Relaxed crystal structures

HfZr2Al4C6 (R-3m), relaxed in r2SCAN:
{"group": "R-3m", "cell": {"a": 3.331, "c": 49.051}, "sites": [["Hf", "3a", 0, 0, 0], ["Zr", "6c", 0, 0, 0.3881], ["Al", "6c", 0, 0, 0.1479], ["Al", "6c", 0, 0, 0.2316], ["C", "6c", 0, 0, 0.0833], ["C", "6c", 0, 0, 0.1921], ["C", "6c", 0, 0, 0.3062]]}

Al8BC5 (R-3m), relaxed in r2SCAN:
{"group": "R-3m", "cell": {"a": 3.365, "c": 50.509}, "sites": [["Al", "6c", 0, 0, 0.0658], ["Al", "6c", 0, 0, 0.147], ["Al", "6c", 0, 0, 0.3547], ["Al", "6c", 0, 0, 0.4355], ["B", "3a", 0, 0, 0], ["C", "3b", 0, 0, 0.5], ["C", "6c", 0, 0, 0.1091], ["C", "6c", 0, 0, 0.3933]]}

Al4C3 (R-3m), relaxed in revTPSS:
{"group": "R-3m", "cell": {"a": 3.339, "c": 25.033}, "sites": [["Al", "6c", 0, 0, 0.1299], ["Al", "6c", 0, 0, 0.2934], ["C", "3a", 0, 0, 0], ["C", "6c", 0, 0, 0.2167]]}

ZrTa5C5 (Cm), relaxed in r2SCAN:
{"group": "Cm", "cell": {"a": 5.478, "b": 9.547, "c": 5.477, "beta": 109.08}, "sites": [["Zr", "2a", 0.25, 0, 0.25], ["Ta", "2a", 0.7656, 0, 0.7335], ["Ta", "4b", 0.266, 0.3235, 0.2474], ["Ta", "4b", 0.7458, 0.3253, 0.7407], ["C", "4b", 0.0007, 0.1682, -0.0116], ["C", "2a", 0.0012, 0, 0.4956], ["C", "4b", 0.0107, 0.3302, 0.4986]]}

TaV2C (P-3m1), relaxed in r2SCAN:
{"group": "P-3m1", "cell": {"a": 2.915, "c": 6.963}, "sites": [["Ta", "1b", 0, 0, 0.5], ["V", "2d", "1/3", "2/3", 0.1572], ["C", "1a", 0, 0, 0]]}
